Relaxed structures: Pnma SrCO3(101) on P21/c TaON(100)

1 cell of SrCO3(101) on 2 of TaON(100), with [010] along [010]; the film is strained by +0.7% and −1.5% in the plane and +1.3% along its normal. The learned potential PET-MAD placed the film on the substrate, for up to three pairs of terminations. DFT then relaxed up to 6 Å on each side of the interface, with the rest of the substrate held and the rest of the film rigid, and the same atoms of each slab alone.

The interface (16 C, 32 N, 80 O, 16 Sr and 32 Ta atoms), relaxed in r2SCAN+rVV10:
176
Lattice="5.0313 0 0 0 10.3478 0 0 0 53.76" pbc="T T F"
O 1.169 0.209 7.4
O 1.349 2.797 7.399
O 1.169 5.383 7.4
O 1.349 7.971 7.399
Ta 2.158 1.402 8.542
Ta 0.357 3.987 8.545
Ta 2.158 6.575 8.542
Ta 0.357 9.161 8.545
N 3.767 0.172 9.133
N 3.779 2.757 9.135
N 3.767 5.346 9.133
N 3.779 7.931 9.135
N 1.295 0.059 9.887
N 1.22 2.645 9.887
N 1.295 5.233 9.887
N 1.22 7.819 9.887
Ta 4.754 1.399 10.502
Ta 2.793 3.986 10.499
Ta 4.754 6.573 10.502
Ta 2.793 9.16 10.499
O 3.395 2.288 11.627
O 4.152 4.875 11.626
O 3.395 7.462 11.627
O 4.152 10.049 11.626
O 0.858 1.373 12.28
O 1.659 3.96 12.279
O 0.858 6.547 12.28
O 1.659 9.134 12.279
Ta 2.291 2.242 13.384
Ta 0.225 4.829 13.384
Ta 2.291 7.416 13.384
Ta 0.225 10.003 13.384
N 3.742 0.995 14.115
N 3.805 3.582 14.115
N 3.742 6.169 14.115
N 3.805 8.756 14.115
N 1.29 0.886 14.674
N 1.226 3.473 14.674
N 1.29 6.06 14.674
N 1.226 8.647 14.674
Ta 4.807 2.226 15.406
Ta 2.74 4.813 15.406
Ta 4.807 7.4 15.406
Ta 2.74 9.987 15.406
O 4.168 0.496 16.53
O 3.379 3.083 16.53
O 4.168 5.67 16.53
O 3.379 8.257 16.53
O 0.864 2.208 17.148
O 1.652 4.795 17.148
O 0.864 7.382 17.148
O 1.652 9.969 17.148
Ta 0.225 0.478 18.272
Ta 2.291 3.065 18.272
Ta 0.225 5.652 18.272
Ta 2.291 8.239 18.272
N 3.742 1.818 19.003
N 3.805 4.405 19.003
N 3.742 6.992 19.003
N 3.805 9.579 19.003
N 1.29 1.709 19.562
N 1.226 4.296 19.562
N 1.29 6.883 19.562
N 1.226 9.47 19.562
Ta 2.74 0.463 20.294
Ta 4.807 3.049 20.294
Ta 2.74 5.636 20.294
Ta 4.807 8.223 20.294
O 4.186 1.312 21.409
O 3.369 3.907 21.407
O 4.159 6.499 21.412
O 3.373 9.081 21.409
O 0.871 3.02 22.049
O 1.624 5.604 22.044
O 0.871 8.199 22.03
O 1.662 0.441 22.051
Ta 0.279 1.294 23.169
Ta 2.246 3.903 23.166
Ta 0.224 6.482 23.163
Ta 2.276 9.06 23.167
N 3.857 0.045 23.837
N 3.741 2.637 23.787
N 3.76 5.233 23.807
N 3.748 7.831 23.842
N 1.276 7.728 24.444
N 1.286 2.544 24.542
N 1.196 5.128 24.521
N 1.286 10.311 24.527
Ta 2.875 1.313 25.113
Ta 4.674 3.892 25.121
Ta 2.775 6.514 25.156
Ta 4.771 9.071 25.212
O 3.909 2.421 26.294
O 3.672 5.023 26.276
O 3.941 7.597 26.271
O 3.638 10.213 26.337
O 1.621 6.803 27.015
O 0.966 8.968 27.101
C 1.673 7.996 27.575
Sr 4.306 6.267 28.242
O 0.323 4.009 28.649
O 2.363 8.13 28.634
Sr 4.132 0.138 28.807
O 3.172 4.275 29.013
C 4.235 3.565 29.093
O 1.643 0.637 29.533
O 4.19 2.424 29.714
C 1.651 10.052 30.419
Sr 1.717 3.054 30.547
O 4.332 6.615 30.704
O 0.55 9.457 30.739
O 2.757 9.681 30.959
C 4.319 5.52 31.404
Sr 1.818 7.218 31.406
O 0.404 4.958 31.703
O 3.212 5.051 31.84
O 0.651 1.851 32.602
O 2.882 1.916 32.636
C 1.778 1.397 33.034
Sr 4.28 10.035 32.955
O 0.397 7.607 33.475
O 3.189 7.607 33.468
O 1.79 0.383 33.819
Sr 4.308 3.695 33.794
C 4.307 7.123 33.886
O 1.791 4.088 34.502
O 4.312 6.198 34.783
C 1.79 3.159 35.393
Sr 1.794 6.596 35.491
O 4.305 9.897 35.46
O 0.67 2.675 35.81
O 2.911 2.679 35.811
Sr 1.792 0.267 36.304
C 4.307 8.91 36.279
O 0.399 8.443 36.712
O 3.185 8.44 36.711
O 0.674 5.272 37.475
O 2.916 5.271 37.479
Sr 4.308 3.098 37.88
C 1.794 4.799 37.907
O 0.397 0.685 38.376
O 3.189 0.685 38.369
O 1.79 3.809 38.72
Sr 4.308 7.121 38.695
C 4.307 0.201 38.787
O 1.791 7.514 39.403
O 4.312 9.624 39.684
C 1.79 6.585 40.294
O 4.305 2.975 40.361
Sr 1.794 10.022 40.392
O 0.67 6.101 40.711
O 2.911 6.105 40.712
C 4.307 1.988 41.18
Sr 1.792 3.693 41.205
O 0.39 1.511 41.61
O 3.194 1.507 41.61
O 0.684 8.771 42.431
O 2.907 8.769 42.429
Sr 4.309 6.577 42.778
C 1.795 8.238 42.783
O 0.389 4.196 43.293
O 3.201 4.191 43.289
O 1.795 7.122 43.434
Sr 4.308 0.2 43.731
C 4.311 3.669 43.675
O 4.312 2.671 44.484
O 1.798 0.785 44.684
Sr 1.795 3.21 45.194
C 1.795 9.964 45.27
O 4.309 6.59 45.373
O 0.684 9.389 45.524
O 2.903 9.38 45.515
Sr 1.794 7.103 45.873
C 4.309 5.459 46.032
O 0.402 4.943 46.348
O 3.185 4.944 46.348

The strained slab of Pnma SrCO3(101) alone (16 C, 48 O and 16 Sr atoms), relaxed in r2SCAN+rVV10:
80
Lattice="5.0313 0 0 0 10.3478 0 0 0 32" pbc="T T F"
O 0.658 8.785 6.755
O 2.908 8.785 6.755
C 1.783 8.27 7.07
Sr 4.298 6.614 7.207
O 0.378 4.337 7.573
O 3.188 4.333 7.568
O 1.783 7.134 7.725
C 4.3 3.758 7.833
Sr 4.299 0.174 7.898
O 4.301 2.599 8.439
O 1.784 0.713 8.616
Sr 1.784 3.18 9.363
C 1.784 10.063 9.426
O 4.298 6.606 9.647
O 0.672 9.539 9.809
O 2.896 9.538 9.808
C 4.298 5.491 10.303
Sr 1.782 7.153 10.31
O 0.38 4.961 10.659
O 3.185 4.96 10.657
O 0.667 1.878 11.492
O 2.898 1.876 11.495
C 1.782 1.396 11.916
Sr 4.299 10.032 11.896
O 0.387 7.613 12.38
O 3.179 7.613 12.373
O 1.78 0.388 12.725
Sr 4.298 3.7 12.7
C 4.297 7.128 12.791
O 1.782 4.094 13.407
O 4.302 6.204 13.689
C 1.78 3.164 14.298
Sr 1.784 6.601 14.396
O 4.295 9.903 14.365
O 0.66 2.68 14.715
O 2.902 2.685 14.716
Sr 1.782 0.272 15.209
C 4.297 8.915 15.184
O 0.389 8.448 15.617
O 3.175 8.445 15.616
O 0.664 5.278 16.38
O 2.906 5.277 16.384
Sr 4.298 3.104 16.785
C 1.784 4.805 16.812
O 0.387 0.691 17.281
O 3.179 0.691 17.274
O 1.78 3.814 17.625
Sr 4.298 7.126 17.6
C 4.297 0.206 17.692
O 1.782 7.519 18.308
O 4.302 9.63 18.59
C 1.78 6.59 19.199
O 4.295 2.981 19.266
Sr 1.784 10.027 19.297
O 0.66 6.106 19.616
O 2.902 6.111 19.617
C 4.297 1.993 20.085
Sr 1.782 3.698 20.11
O 0.381 1.516 20.515
O 3.184 1.512 20.515
O 0.674 8.777 21.337
O 2.897 8.774 21.334
Sr 4.299 6.582 21.683
C 1.785 8.244 21.689
O 0.379 4.201 22.198
O 3.191 4.196 22.195
O 1.785 7.127 22.34
Sr 4.298 0.205 22.637
C 4.301 3.674 22.58
O 4.303 2.677 23.389
O 1.788 0.791 23.59
Sr 1.785 3.216 24.099
C 1.785 9.969 24.175
O 4.3 6.595 24.278
O 0.674 9.394 24.429
O 2.893 9.385 24.42
Sr 1.784 7.108 24.778
C 4.299 5.464 24.937
O 0.392 4.948 25.253
O 3.175 4.949 25.253
